Relaxed surfaces of Ta2Cr3Si (P63/mmc)

Miller indices refer to the conventional cell with roughly a = 4.8 Å, c = 8.1 Å. A slab's termination, or an adsorbate's site, needn't be the most stable one. Unless it was free, the lattice is the bulk crystal's, which may come from another functional.

A (10-10) slab (36 Cr, 12 Si and 24 Ta atoms), relaxed in RPBE:
72
Lattice="8.1351 0 0 0 9.7766 0 0 0 27.6001" pbc="T T F"
Si 4.128 0.002 7.662
Si 8.074 0.002 7.662
Cr 6.101 1.313 8.233
Cr 6.101 8.464 8.228
Cr 6.101 6.093 8.347
Cr 6.101 3.683 8.35
Cr 2.034 0 8.79
Ta 0.524 7.439 8.943
Ta 3.544 7.439 8.943
Ta 0.525 2.339 8.95
Ta 3.543 2.339 8.95
Cr 2.034 4.883 8.952
Cr 6.101 2.465 10.196
Ta 4.567 4.887 10.244
Ta 7.636 4.887 10.244
Cr 6.101 7.314 10.189
Ta 4.595 0.003 10.35
Ta 7.607 0.003 10.35
Cr 2.034 3.693 10.88
Cr 2.034 6.082 10.874
Cr 2.034 1.167 10.96
Cr 2.034 8.614 10.953
Si 0.005 2.444 11.692
Si 4.063 2.444 11.692
Si 0.005 7.334 11.68
Si 4.063 7.334 11.68
Cr 6.101 1.188 12.442
Cr 6.101 3.707 12.41
Cr 6.101 6.066 12.403
Cr 6.101 8.593 12.434
Ta 0.532 0.003 13.106
Ta 3.536 0.003 13.106
Ta 0.53 4.886 13.069
Ta 3.537 4.886 13.069
Cr 2.034 7.328 13.135
Cr 2.034 2.451 13.158
Cr 6.101 4.881 14.443
Cr 6.101 0.005 14.465
Ta 4.598 2.446 14.531
Ta 7.605 2.446 14.531
Ta 4.6 7.33 14.494
Ta 7.603 7.33 14.494
Cr 2.034 1.266 15.197
Cr 2.034 3.625 15.19
Cr 2.034 6.144 15.158
Cr 2.034 8.516 15.166
Si 4.072 4.888 15.908
Si 8.13 4.888 15.908
Si 4.072 9.775 15.92
Si 8.13 9.775 15.92
Cr 6.101 6.166 16.64
Cr 6.101 8.495 16.647
Cr 6.101 1.251 16.726
Cr 6.101 3.64 16.72
Ta 0.528 7.33 17.25
Ta 3.54 7.33 17.25
Cr 2.034 0.018 17.411
Ta 0.499 2.446 17.356
Ta 3.568 2.446 17.356
Cr 2.034 4.868 17.404
Cr 6.101 2.45 18.648
Ta 4.593 4.994 18.65
Ta 7.61 4.994 18.65
Ta 4.591 9.67 18.657
Ta 7.611 9.67 18.657
Cr 6.101 7.333 18.81
Cr 2.034 3.649 19.25
Cr 2.034 1.239 19.254
Cr 2.034 6.019 19.367
Cr 2.034 8.645 19.372
Si 0.061 7.331 19.938
Si 4.007 7.331 19.938

A (10-10) slab with H added as an adsorbate (36 Cr, 1 H, 12 Si and 24 Ta atoms), relaxed in RPBE with the first 36 atoms held:
73
Lattice="8.1351 0 0 0 9.7766 0 0 0 27.6001" pbc="T T F"
Si 4.128 0.002 6.412
Si 8.074 0.002 6.412
Cr 6.101 1.313 6.983
Cr 6.101 8.464 6.978
Cr 6.101 3.683 7.1
Cr 6.101 6.093 7.097
Cr 2.034 0 7.54
Ta 0.525 2.339 7.7
Ta 3.543 2.339 7.7
Cr 2.034 4.883 7.702
Ta 0.524 7.439 7.693
Ta 3.544 7.439 7.693
Cr 6.101 2.465 8.946
Cr 6.101 7.314 8.939
Ta 4.567 4.887 8.994
Ta 7.636 4.887 8.994
Ta 4.595 0.003 9.1
Ta 7.607 0.003 9.1
Cr 2.034 3.693 9.63
Cr 2.034 6.082 9.624
Cr 2.034 1.167 9.71
Cr 2.034 8.614 9.703
Si 0.005 2.444 10.442
Si 4.063 2.444 10.442
Si 0.005 7.334 10.43
Si 4.063 7.334 10.43
Cr 6.101 1.188 11.192
Cr 6.101 3.707 11.16
Cr 6.101 6.066 11.153
Cr 6.101 8.593 11.184
Ta 0.53 4.886 11.819
Ta 3.537 4.886 11.819
Ta 0.532 0.003 11.856
Ta 3.536 0.003 11.856
Cr 2.034 2.451 11.908
Cr 2.034 7.328 11.885
Cr 6.101 0.003 13.221
Cr 6.101 4.883 13.192
Ta 4.601 7.332 13.246
Ta 7.601 7.332 13.246
Ta 4.594 2.446 13.275
Ta 7.609 2.446 13.275
Cr 2.034 1.273 13.947
Cr 2.034 3.622 13.942
Cr 2.034 6.145 13.911
Cr 2.034 8.515 13.915
Si 0.001 -0.001 14.679
Si 4.067 -0.001 14.679
Si 4.074 4.887 14.663
Si 8.128 4.887 14.663
Cr 6.101 1.261 15.435
Cr 6.101 6.165 15.398
Cr 6.101 8.512 15.41
Cr 6.101 3.618 15.464
Ta 0.527 7.329 15.999
Ta 3.54 7.33 15.999
Ta 0.499 2.449 16.105
Ta 3.568 2.449 16.105
Cr 2.034 0.019 16.161
Cr 2.034 4.872 16.158
Ta 4.599 4.967 17.407
Ta 7.603 4.967 17.407
Ta 4.588 9.703 17.427
Ta 7.615 9.703 17.426
Cr 6.102 2.489 17.479
Cr 6.101 7.315 17.534
Cr 2.035 1.266 18.004
Cr 2.033 3.637 18.006
Cr 2.034 6.026 18.116
Cr 2.034 8.634 18.105
H 6.102 0.845 18.447
Si 0.052 7.332 18.675
Si 4.015 7.332 18.675

A (10-10) slab with H added as an adsorbate (36 Cr, 1 H, 12 Si and 24 Ta atoms), relaxed in RPBE with the first 36 atoms held:
73
Lattice="8.1351 0 0 0 9.7766 0 0 0 27.6001" pbc="T T F"
Si 4.128 0.002 6.412
Si 8.074 0.002 6.412
Cr 6.101 1.313 6.983
Cr 6.101 8.464 6.978
Cr 6.101 3.683 7.1
Cr 6.101 6.093 7.097
Cr 2.034 0 7.54
Ta 0.525 2.339 7.7
Ta 3.543 2.339 7.7
Cr 2.034 4.883 7.702
Ta 0.524 7.439 7.693
Ta 3.544 7.439 7.693
Cr 6.101 2.465 8.946
Cr 6.101 7.314 8.939
Ta 4.567 4.887 8.994
Ta 7.636 4.887 8.994
Ta 4.595 0.003 9.1
Ta 7.607 0.003 9.1
Cr 2.034 3.693 9.63
Cr 2.034 6.082 9.624
Cr 2.034 1.167 9.71
Cr 2.034 8.614 9.703
Si 0.005 2.444 10.442
Si 4.063 2.444 10.442
Si 0.005 7.334 10.43
Si 4.063 7.334 10.43
Cr 6.101 1.188 11.192
Cr 6.101 3.707 11.16
Cr 6.101 6.066 11.153
Cr 6.101 8.593 11.184
Ta 0.53 4.886 11.819
Ta 3.537 4.886 11.819
Ta 0.532 0.003 11.856
Ta 3.536 0.003 11.856
Cr 2.034 2.451 11.908
Cr 2.034 7.328 11.885
Cr 6.101 0.003 13.216
Cr 6.101 4.879 13.193
Ta 4.601 7.325 13.245
Ta 7.602 7.325 13.245
Ta 4.598 2.444 13.283
Ta 7.605 2.444 13.283
Cr 2.034 3.625 13.933
Cr 2.034 6.146 13.905
Cr 2.034 8.512 13.918
Cr 2.034 1.264 13.952
Si -0.001 4.886 14.661
Si 4.068 4.886 14.661
Si 4.071 9.771 14.665
Si 8.131 9.771 14.665
Cr 6.101 6.164 15.391
Cr 6.101 8.498 15.401
Cr 6.101 1.242 15.482
Cr 6.101 3.64 15.476
Ta 0.535 7.322 16
Ta 3.532 7.322 16
Cr 2.034 0.003 16.145
Ta 0.506 2.439 16.098
Ta 3.562 2.439 16.098
Cr 2.034 4.856 16.178
Cr 6.101 2.452 17.391
Ta 4.594 4.986 17.404
Ta 7.609 4.986 17.404
Ta 4.579 9.663 17.393
Ta 7.624 9.663 17.393
Cr 6.101 7.313 17.554
Cr 2.034 3.593 17.941
Cr 2.034 1.107 18.091
Cr 2.034 6.066 18.104
Cr 2.034 8.687 18.225
Si 0.053 7.32 18.687
Si 4.015 7.32 18.687
H 2.034 0.076 19.531

A (10-10) slab with N added as an adsorbate (36 Cr, 1 N, 12 Si and 24 Ta atoms), relaxed in RPBE with the first 36 atoms held:
73
Lattice="8.1351 0 0 0 9.7766 0 0 0 27.6001" pbc="T T F"
Si 4.128 0.002 6.412
Si 8.074 0.002 6.412
Cr 6.101 1.313 6.983
Cr 6.101 8.464 6.978
Cr 6.101 3.683 7.1
Cr 6.101 6.093 7.097
Cr 2.034 0 7.54
Ta 0.525 2.339 7.7
Ta 3.543 2.339 7.7
Cr 2.034 4.883 7.702
Ta 0.524 7.439 7.693
Ta 3.544 7.439 7.693
Cr 6.101 2.465 8.946
Cr 6.101 7.314 8.939
Ta 4.567 4.887 8.994
Ta 7.636 4.887 8.994
Ta 4.595 0.003 9.1
Ta 7.607 0.003 9.1
Cr 2.034 3.693 9.63
Cr 2.034 6.082 9.624
Cr 2.034 1.167 9.71
Cr 2.034 8.614 9.703
Si 0.005 2.444 10.442
Si 4.063 2.444 10.442
Si 0.005 7.334 10.43
Si 4.063 7.334 10.43
Cr 6.101 1.188 11.192
Cr 6.101 3.707 11.16
Cr 6.101 6.066 11.153
Cr 6.101 8.593 11.184
Ta 0.53 4.886 11.819
Ta 3.537 4.886 11.819
Ta 0.532 0.003 11.856
Ta 3.536 0.003 11.856
Cr 2.034 2.451 11.908
Cr 2.034 7.328 11.885
Cr 6.101 4.881 13.19
Ta 4.603 7.333 13.249
Ta 7.599 7.333 13.249
Cr 6.101 9.774 13.222
Ta 4.591 2.443 13.27
Ta 7.611 2.443 13.27
Cr 2.033 1.262 13.946
Cr 2.034 3.618 13.94
Cr 2.034 6.145 13.914
Cr 2.034 8.517 13.916
Si 0 4.89 14.65
Si 4.068 4.89 14.65
Si 4.074 9.772 14.694
Si 8.128 9.772 14.694
Cr 6.101 1.304 15.423
Cr 6.101 3.641 15.417
Cr 6.101 6.157 15.395
Cr 6.101 8.517 15.444
Ta 0.529 7.312 16
Ta 3.538 7.311 15.999
Ta 0.488 2.436 16.095
Ta 3.578 2.436 16.095
Cr 2.034 4.855 16.144
Cr 2.034 0.011 16.167
Ta 4.594 4.933 17.38
Ta 7.608 4.934 17.38
Cr 6.099 2.42 17.499
Cr 6.1 7.294 17.466
Ta 4.609 9.716 17.546
Ta 7.593 9.716 17.545
Cr 2.032 1.231 17.978
Cr 2.032 3.65 18.01
Cr 2.033 6.016 18.117
Cr 2.034 8.556 18.1
N 6.101 0.91 18.523
Si 0.033 7.282 18.674
Si 4.034 7.282 18.674

A (10-10) slab with N added as an adsorbate (36 Cr, 1 N, 12 Si and 24 Ta atoms), relaxed in RPBE with the first 36 atoms held:
73
Lattice="8.1351 0 0 0 9.7766 0 0 0 27.6001" pbc="T T F"
Si 4.128 0.002 6.412
Si 8.074 0.002 6.412
Cr 6.101 1.313 6.983
Cr 6.101 8.464 6.978
Cr 6.101 3.683 7.1
Cr 6.101 6.093 7.097
Cr 2.034 0 7.54
Ta 0.525 2.339 7.7
Ta 3.543 2.339 7.7
Cr 2.034 4.883 7.702
Ta 0.524 7.439 7.693
Ta 3.544 7.439 7.693
Cr 6.101 2.465 8.946
Cr 6.101 7.314 8.939
Ta 4.567 4.887 8.994
Ta 7.636 4.887 8.994
Ta 4.595 0.003 9.1
Ta 7.607 0.003 9.1
Cr 2.034 3.693 9.63
Cr 2.034 6.082 9.624
Cr 2.034 1.167 9.71
Cr 2.034 8.614 9.703
Si 0.005 2.444 10.442
Si 4.063 2.444 10.442
Si 0.005 7.334 10.43
Si 4.063 7.334 10.43
Cr 6.101 1.188 11.192
Cr 6.101 3.707 11.16
Cr 6.101 6.066 11.153
Cr 6.101 8.593 11.184
Ta 0.53 4.886 11.819
Ta 3.537 4.886 11.819
Ta 0.532 0.003 11.856
Ta 3.536 0.003 11.856
Cr 2.034 2.451 11.908
Cr 2.034 7.328 11.885
Cr 6.102 0.002 13.219
Cr 6.104 4.884 13.195
Ta 4.6 7.334 13.247
Ta 7.601 7.331 13.248
Ta 4.607 2.448 13.257
Ta 7.609 2.447 13.284
Cr 2.034 1.275 13.944
Cr 2.017 3.635 13.928
Cr 2.024 6.146 13.915
Cr 2.031 8.526 13.924
Si 4.072 4.888 14.641
Si 4.07 0.001 14.68
Si 8.134 0.007 14.677
Si 8.12 4.889 14.67
Cr 6.089 6.154 15.409
Cr 6.104 8.5 15.416
Cr 6.107 1.257 15.457
Cr 6.101 3.616 15.468
Ta 3.556 2.477 16.022
Ta 0.521 7.329 16.002
Ta 3.524 7.324 15.99
Ta 0.508 2.457 16.119
Cr 2.04 4.872 16.139
Cr 2.029 0.03 16.19
Ta 4.578 5.008 17.393
Ta 7.603 4.955 17.41
Ta 7.622 9.701 17.405
Cr 5.936 2.413 17.506
Cr 6.105 7.339 17.532
Ta 4.567 9.689 17.454
Cr 2.343 1.4 18.066
N 4.214 1.933 18.128
Cr 1.954 3.672 18.055
Cr 2.009 6.022 18.114
Cr 2.044 8.636 18.1
Si 0.049 7.342 18.678
Si 4.005 7.323 18.67
